Relaxed structures: P4/mcc NbTe4(100) on I-42d ZnSnAs2(110)

3 cells of NbTe4(100) on 3 of ZnSnAs2(110), with [001] along [1-11]; the film is strained by +4.0% and +3.2% in the plane and −0.8% along its normal. The learned potential PET-MAD placed the film on the substrate, for up to three pairs of terminations. DFT then relaxed up to 6 Å on each side of the interface, with the rest of the substrate held and the rest of the film rigid, and the same atoms of each slab alone.

The interface (66 As, 12 Nb, 33 Sn, 48 Te and 33 Zn atoms), relaxed in r2SCAN+rVV10:
192
Lattice="7.1687 0 0 -0.0125 20.2717 0 0 0 48" pbc="T T F"
As 2.604 0.788 7.118
As 0.21 7.546 7.118
As 4.985 14.303 7.118
As 4.857 4.075 7.173
As 2.463 10.832 7.173
As 0.07 17.589 7.173
Zn 2.673 3.09 7.836
Sn 5.15 6.585 7.801
Zn 0.28 9.847 7.836
Sn 2.756 13.342 7.801
Zn 5.054 16.604 7.836
Sn 0.362 20.1 7.801
Zn 3.506 0.043 9.299
Zn 1.112 6.801 9.299
Zn 5.887 13.558 9.299
Sn 5.985 3.35 9.425
As 1.245 4.325 9.353
Sn 3.591 10.108 9.425
As 6.02 11.082 9.353
Sn 1.197 16.865 9.425
As 3.626 17.839 9.353
As 5.871 0.737 9.559
As 3.478 7.494 9.559
As 1.084 14.252 9.559
As 2.344 0.762 11.388
As 7.119 7.519 11.388
As 4.726 14.277 11.388
Sn 2.394 3.385 11.509
Zn 4.784 6.745 11.528
Sn 0.001 10.142 11.509
Zn 2.39 13.503 11.528
Sn 4.776 16.9 11.509
Zn -0.004 20.26 11.528
As 4.849 4.293 11.615
As 2.456 11.051 11.615
As 0.062 17.808 11.615
As 6.029 0.924 13.475
As 3.636 7.681 13.475
As 1.242 14.439 13.475
Sn 3.584 0 13.573
Zn 5.972 3.379 13.573
Sn 1.191 6.757 13.573
Zn 3.578 10.136 13.573
Sn 5.966 13.514 13.573
Zn 1.184 16.893 13.573
As 1.136 4.144 13.67
As 5.911 10.901 13.67
As 3.517 17.658 13.67
As 4.72 4.144 15.544
As 2.327 10.901 15.544
As 7.102 17.658 15.544
Sn 0 0 15.641
Zn 2.388 3.379 15.641
Sn 4.775 6.757 15.641
Zn -0.006 10.136 15.641
Sn 2.381 13.514 15.641
Zn 4.769 16.893 15.641
As 2.445 0.924 15.739
As 0.051 7.681 15.739
As 4.826 14.439 15.739
As 1.248 4.303 17.613
As 6.023 11.06 17.613
As 3.63 17.817 17.613
Zn 3.584 0 17.71
Sn 5.972 3.379 17.71
Zn 1.191 6.757 17.71
Sn 3.578 10.136 17.71
Zn 5.966 13.514 17.71
Sn 1.184 16.893 17.71
As 5.917 0.765 17.807
As 3.523 7.522 17.807
As 1.13 14.28 17.807
As 2.333 0.765 19.681
As 7.108 7.522 19.681
As 4.714 14.28 19.681
Zn 0 0 19.778
Sn 2.388 3.379 19.778
Zn 4.775 6.757 19.778
Sn -0.006 10.136 19.778
Zn 2.381 13.514 19.778
Sn 4.769 16.893 19.778
As 4.833 4.303 19.876
As 2.439 11.06 19.876
As 0.045 17.817 19.876
As 6.029 0.924 21.749
As 3.636 7.681 21.749
As 1.242 14.439 21.749
Sn 3.584 0 21.847
Zn 5.972 3.379 21.847
Sn 1.191 6.757 21.847
Zn 3.578 10.136 21.847
Sn 5.966 13.514 21.847
Zn 1.184 16.893 21.847
As 1.136 4.144 21.944
As 5.911 10.901 21.944
As 3.517 17.658 21.944
As 4.733 4.156 23.819
As 2.356 10.883 23.82
As 7.075 17.659 23.802
Sn 7.11 0.006 23.91
Sn 4.832 6.761 23.893
Zn 0.029 10.123 23.909
Sn 2.383 13.495 23.904
Zn 4.762 16.869 23.889
As 2.381 0.939 23.991
Zn 2.387 3.399 23.959
As 0.121 7.665 24.021
As 4.834 14.417 24.038
As 3.495 17.885 25.786
Zn 1.407 6.643 25.851
As 6.074 10.964 25.926
Zn 6.015 13.378 25.935
Zn 3.443 0.05 25.997
As 5.734 0.844 25.952
As 1.286 4.219 26.038
Sn 3.596 10.126 26.011
Sn 1.086 16.894 26.009
Sn 5.924 3.462 26.054
As 3.671 7.493 26.095
As 1.119 14.266 26.058
Sn 4.925 16.68 27.528
As 0.237 7.526 27.771
Zn 2.534 13.274 27.751
Zn 6.932 20.166 27.769
As 2.077 0.781 27.89
Zn 5.105 6.673 27.932
As 4.793 14.152 27.973
Sn 0.061 10.104 28.176
Sn 2.464 3.345 28.301
As 2.602 10.898 28.281
As -0.003 17.747 28.253
As 4.975 4.237 28.39
Te 5.704 1.212 30.001
Te 1.26 6.729 30.084
Te 4.966 8.427 30.071
Te 2.16 19.785 30.193
Te 1.526 13.631 30.341
Te 5.115 15.287 30.505
Te 1.98 2.968 31.268
Te 5.123 12.051 31.439
Te 5.595 19.06 31.372
Te 5.031 5.366 31.49
Te 1.413 9.64 31.476
Te 1.596 16.222 31.485
Nb 0.476 0.767 32.19
Nb 6.59 7.614 32.243
Nb 3.579 0.787 32.254
Nb 3.482 7.651 32.316
Nb 3.453 14.143 32.486
Nb 6.802 14.145 32.491
Te 5.521 2.806 33.132
Te 1.499 5.705 33.103
Te 5.082 9.786 33.304
Te 1.526 11.998 33.336
Te 5.161 16.33 33.324
Te 1.959 18.886 33.256
Te 5.538 0.006 34.299
Te 1.943 1.75 34.437
Te 5.074 6.598 34.446
Te 1.48 8.353 34.415
Te 1.565 15.115 34.483
Te 5.141 13.204 34.644
Te 5.229 1.785 36.644
Te 1.637 6.469 36.641
Te 5.224 8.543 36.644
Te 1.632 13.226 36.641
Te 5.22 15.3 36.644
Te 1.628 19.984 36.641
Te 1.646 2.905 37.89
Te 5.227 5.349 37.885
Te 1.642 9.662 37.89
Te 5.223 12.106 37.885
Te 1.638 16.42 37.89
Te 5.219 18.863 37.885
Nb 3.437 0.75 38.705
Nb 7.026 0.75 38.707
Nb 3.433 7.507 38.705
Nb 7.022 7.508 38.707
Nb 3.429 14.264 38.705
Nb 7.017 14.265 38.707
Te 5.228 2.818 39.811
Te 1.639 5.443 39.816
Te 5.223 9.575 39.811
Te 1.635 12.2 39.816
Te 5.219 16.333 39.811
Te 1.631 18.958 39.816
Te 5.232 0.131 40.875
Te 1.648 1.363 40.884
Te 5.228 6.888 40.875
Te 1.644 8.121 40.884
Te 5.223 13.646 40.875
Te 1.64 14.878 40.884

The strained slab of P4/mcc NbTe4(100) alone (12 Nb and 48 Te atoms), relaxed in r2SCAN+rVV10:
60
Lattice="7.1687 0 0 -0.0125 20.2717 0 0 0 24" pbc="T T F"
Te 5.267 1.544 6.642
Te 1.678 13.387 6.641
Te 1.681 6.824 6.742
Te 5.265 8.109 6.744
Te 1.683 0.003 7.064
Te 5.261 14.927 7.062
Te 1.677 15.969 7.612
Te 5.255 19.234 7.61
Te 5.265 5.42 7.854
Te 1.68 9.515 7.854
Te 1.683 2.986 8.069
Te 5.262 11.943 8.066
Nb 3.47 7.466 8.91
Nb 7.06 7.466 8.91
Nb 3.731 0.967 8.959
Nb 6.804 0.967 8.959
Nb 0.139 13.962 8.958
Nb 3.215 13.962 8.959
Te 5.261 16.169 9.456
Te 1.671 19.029 9.457
Te 1.68 5.319 9.815
Te 5.264 9.612 9.817
Te 5.266 3.128 9.902
Te 1.677 11.8 9.901
Te 1.681 1.726 11.025
Te 5.264 6.522 11.025
Te 1.679 8.408 11.029
Te 5.26 13.201 11.023
Te 1.675 15.141 11.015
Te 5.254 20.056 11.015
Te 5.263 1.741 13.108
Te 1.671 6.425 13.105
Te 5.259 8.498 13.108
Te 1.667 13.182 13.105
Te 5.255 15.255 13.108
Te 1.663 19.939 13.105
Te 5.262 5.304 14.35
Te 5.258 12.061 14.35
Te 5.253 18.819 14.35
Te 1.681 2.86 14.354
Te 1.677 9.618 14.354
Te 1.673 16.375 14.354
Nb 3.472 0.705 15.169
Nb 7.06 0.706 15.171
Nb 3.468 7.462 15.169
Nb 7.056 7.463 15.171
Nb 3.463 14.22 15.169
Nb 7.052 14.22 15.171
Te 5.262 2.773 16.275
Te 1.674 5.399 16.281
Te 5.258 9.531 16.275
Te 1.67 12.156 16.281
Te 5.254 16.288 16.275
Te 1.666 18.913 16.281
Te 5.266 0.086 17.339
Te 1.683 1.319 17.349
Te 5.262 6.844 17.339
Te 1.679 8.076 17.349
Te 5.258 13.601 17.339
Te 1.675 14.833 17.349
